Relaxed structures: Im-3m Fe(110) on Pnma Cr3C2(001)

8 cells of Fe(110) on 3 of Cr3C2(001), with [001] along [010]; the film is strained by +0.9% and −2.3% in the plane and +0.8% along its normal. The learned potential PET-MAD placed the film on the substrate, for up to three pairs of terminations. DFT then relaxed up to 6 Å on each side of the interface, with the rest of the substrate held and the rest of the film rigid, and the same atoms of each slab alone.

The interface (C24Cr36Fe48), relaxed in r2SCAN+rVV10:
108
Lattice="2.7898 0 0 0 16.2962 0 0 0 35.84" pbc="T T F"
C 2.088 3.154 7.024
C 2.088 8.586 7.024
C 2.088 14.018 7.024
Cr 0.694 1.8 7.185
Cr 0.694 7.232 7.185
Cr 0.694 12.664 7.185
Cr 0.695 4.395 7.567
Cr 0.695 9.827 7.567
Cr 0.695 15.259 7.567
C 2.09 0.463 7.755
C 2.09 5.895 7.755
C 2.09 11.328 7.755
Cr 2.092 2.804 9.113
Cr 2.092 8.236 9.113
Cr 2.092 13.668 9.113
Cr 0.694 0.763 9.329
Cr 0.694 6.195 9.329
Cr 0.694 11.627 9.329
C 0.697 4.19 9.558
C 0.697 9.622 9.558
C 0.697 15.054 9.558
C 2.091 1.323 10.692
C 2.091 6.755 10.692
C 2.091 12.187 10.692
Cr 2.09 4.733 10.912
Cr 2.09 10.165 10.912
Cr 2.09 15.597 10.912
Cr 0.695 2.659 11.29
Cr 0.695 8.091 11.29
Cr 0.695 13.523 11.29
C 0.695 4.939 12.449
C 0.695 10.353 12.442
C 0.696 15.697 12.48
Cr 2.091 1.007 12.73
Cr 2.09 6.48 12.727
Cr 2.09 11.9 12.761
Cr 2.09 3.763 13.255
Cr 2.09 9.205 13.278
Cr 2.09 14.546 13.315
C 0.696 2.217 13.478
C 0.695 7.653 13.552
C 0.695 12.976 13.72
Cr 0.696 5.395 14.691
Cr 0.695 10.828 14.72
Cr 0.696 16.243 14.672
Cr 2.091 2.102 15.043
Cr 2.09 7.519 15.073
Cr 2.09 12.93 15.241
C 2.091 4.065 15.391
C 2.089 9.487 15.39
C 2.091 14.963 15.375
C 0.697 1.41 16.178
C 0.695 6.921 16.407
Cr 0.696 3.409 16.695
Cr 0.694 8.897 16.721
Cr 0.696 14.44 16.676
Cr 2.09 5.615 16.786
Cr 2.089 11.005 16.838
C 0.694 12.451 16.791
Cr 2.093 0.297 16.961
Fe 0.691 6.924 18.605
Fe 2.086 13.118 18.561
Fe 2.087 9.012 18.81
Fe 0.692 11.035 18.812
Fe 0.684 2.8 18.945
Fe 2.081 4.772 18.879
Fe 0.687 15.193 18.884
Fe 2.078 0.866 19.091
Fe 2.085 6.971 20.742
Fe 0.69 13.078 20.729
Fe 0.691 9.013 20.81
Fe 2.086 11.057 20.822
Fe 0.688 4.959 20.874
Fe 2.083 15.096 20.9
Fe 0.686 0.849 21.029
Fe 2.08 2.916 20.963
Fe 0.689 7.008 22.84
Fe 2.085 13.08 22.838
Fe 0.689 2.93 22.938
Fe 2.083 4.976 22.889
Fe 2.085 9.031 22.864
Fe 0.69 11.055 22.862
Fe 0.689 15.106 22.907
Fe 2.083 0.869 22.966
Fe 0.689 0.88 24.927
Fe 2.084 2.917 24.927
Fe 0.689 4.955 24.927
Fe 2.084 6.992 24.927
Fe 0.689 9.029 24.927
Fe 2.084 11.066 24.927
Fe 0.689 13.103 24.927
Fe 2.084 15.14 24.927
Fe 2.084 0.88 26.961
Fe 0.689 2.917 26.961
Fe 2.084 4.955 26.961
Fe 0.689 6.992 26.961
Fe 2.084 9.029 26.961
Fe 0.689 11.066 26.961
Fe 2.084 13.103 26.961
Fe 0.689 15.14 26.961
Fe 0.689 0.88 28.995
Fe 2.084 2.917 28.995
Fe 0.689 4.955 28.995
Fe 2.084 6.992 28.995
Fe 0.689 9.029 28.995
Fe 2.084 11.066 28.995
Fe 0.689 13.103 28.995
Fe 2.084 15.14 28.995

The strained slab of Im-3m Fe(110) alone (Fe48), relaxed in r2SCAN+rVV10:
48
Lattice="2.7898 0 0 0 16.2962 0 0 0 24" pbc="T T F"
Fe 2.09 0.922 6.924
Fe 0.695 2.959 6.924
Fe 2.09 4.997 6.924
Fe 0.695 7.034 6.924
Fe 2.09 9.07 6.924
Fe 0.695 11.107 6.924
Fe 2.09 13.145 6.924
Fe 0.695 15.182 6.924
Fe 0.695 0.922 8.941
Fe 2.09 2.959 8.941
Fe 0.695 4.997 8.941
Fe 2.09 7.034 8.941
Fe 0.695 9.071 8.941
Fe 2.09 11.108 8.941
Fe 0.695 13.145 8.941
Fe 2.09 15.182 8.941
Fe 2.09 0.923 10.976
Fe 0.695 2.96 10.976
Fe 2.09 4.997 10.976
Fe 0.695 7.034 10.976
Fe 2.09 9.071 10.976
Fe 0.695 11.108 10.976
Fe 2.09 13.145 10.976
Fe 0.695 15.182 10.976
Fe 0.695 0.923 13.017
Fe 2.09 2.96 13.017
Fe 0.695 4.997 13.017
Fe 2.09 7.034 13.017
Fe 0.695 9.071 13.017
Fe 2.09 11.108 13.017
Fe 0.695 13.145 13.017
Fe 2.09 15.182 13.017
Fe 2.09 0.923 15.051
Fe 0.695 2.96 15.051
Fe 2.09 4.997 15.051
Fe 0.695 7.034 15.051
Fe 2.09 9.071 15.051
Fe 0.695 11.108 15.051
Fe 2.09 13.145 15.051
Fe 0.695 15.182 15.051
Fe 0.695 0.923 17.085
Fe 2.09 2.96 17.085
Fe 0.695 4.997 17.085
Fe 2.09 7.034 17.085
Fe 0.695 9.071 17.085
Fe 2.09 11.108 17.085
Fe 0.695 13.145 17.085
Fe 2.09 15.182 17.085

The interface (C24Cr36Fe48), relaxed in r2SCAN+rVV10:
108
Lattice="2.7898 0 0 0 16.2962 0 0 0 35.84" pbc="T T F"
Cr 0.7 5.384 7.013
Cr 0.7 10.816 7.013
Cr 0.7 16.248 7.013
Cr 2.088 1.985 7.188
Cr 2.088 7.417 7.188
Cr 2.088 12.849 7.188
C 2.094 4.061 7.438
C 2.094 9.493 7.438
C 2.094 14.925 7.438
C 0.695 1.438 8.467
C 0.695 6.87 8.467
C 0.695 12.302 8.467
Cr 0.698 3.42 8.68
Cr 0.698 8.852 8.68
Cr 0.698 14.284 8.68
Cr 2.093 0.064 9.068
Cr 2.093 5.496 9.068
Cr 2.093 10.928 9.068
C 2.093 3.276 10.247
C 2.093 8.708 10.247
C 2.093 14.14 10.247
Cr 0.698 1.73 10.514
Cr 0.698 7.162 10.514
Cr 0.698 12.594 10.514
Cr 0.697 4.431 11.053
Cr 0.697 9.864 11.053
Cr 0.697 15.296 11.053
C 2.093 0.556 11.318
C 2.093 5.989 11.318
C 2.093 11.421 11.318
Cr 2.093 2.814 12.492
Cr 2.093 8.243 12.515
Cr 2.093 13.675 12.526
Cr 0.698 0.719 12.874
Cr 0.698 6.151 12.874
Cr 0.698 11.588 12.873
C 0.698 4.135 13.081
C 0.698 9.571 13.116
C 0.698 15.011 13.087
C 2.093 1.303 14.181
C 2.093 6.698 14.231
C 2.093 12.156 14.213
Cr 2.093 4.71 14.446
Cr 2.093 10.15 14.424
Cr 2.093 15.583 14.452
Cr 0.698 2.623 14.71
Cr 0.698 8.021 14.77
Cr 0.698 13.497 14.788
C 0.698 4.828 15.947
C 0.698 15.58 15.942
C 0.698 10.368 15.972
Cr 2.093 11.839 16.328
Cr 2.093 0.862 16.443
Cr 2.093 6.362 16.399
C 0.698 2.19 16.683
Cr 2.093 9.128 16.679
Cr 2.093 3.591 16.805
Cr 2.093 14.461 16.88
C 0.698 7.669 17.106
C 0.698 12.971 17.287
Fe 0.698 10.393 18.543
Fe 0.698 2.152 18.677
Fe 0.698 6.164 18.724
Fe 2.093 0.092 18.824
Fe 2.093 8.153 18.78
Fe 2.093 12.468 18.788
Fe 0.698 14.43 18.949
Fe 2.093 4.229 18.953
Fe 2.093 10.328 20.688
Fe 2.093 2.182 20.799
Fe 2.093 6.267 20.811
Fe 0.698 8.307 20.79
Fe 0.698 12.358 20.812
Fe 0.698 0.165 20.864
Fe 0.698 4.214 20.898
Fe 2.093 14.412 20.911
Fe 2.093 8.313 22.827
Fe 0.698 10.336 22.804
Fe 2.093 12.361 22.843
Fe 2.093 0.156 22.869
Fe 0.698 2.192 22.858
Fe 2.093 4.232 22.877
Fe 0.698 6.276 22.852
Fe 0.698 14.405 22.892
Fe 0.698 0.155 24.892
Fe 2.093 2.192 24.892
Fe 0.698 4.229 24.892
Fe 2.093 6.266 24.892
Fe 0.698 8.303 24.892
Fe 2.093 10.34 24.892
Fe 0.698 12.377 24.892
Fe 2.093 14.414 24.892
Fe 2.093 0.155 26.926
Fe 0.698 2.192 26.926
Fe 2.093 4.229 26.926
Fe 0.698 6.266 26.926
Fe 2.093 8.303 26.926
Fe 0.698 10.34 26.926
Fe 2.093 12.377 26.926
Fe 0.698 14.414 26.926
Fe 0.698 0.155 28.96
Fe 2.093 2.192 28.96
Fe 0.698 4.229 28.96
Fe 2.093 6.266 28.96
Fe 0.698 8.303 28.96
Fe 2.093 10.34 28.96
Fe 0.698 12.377 28.96
Fe 2.093 14.414 28.96
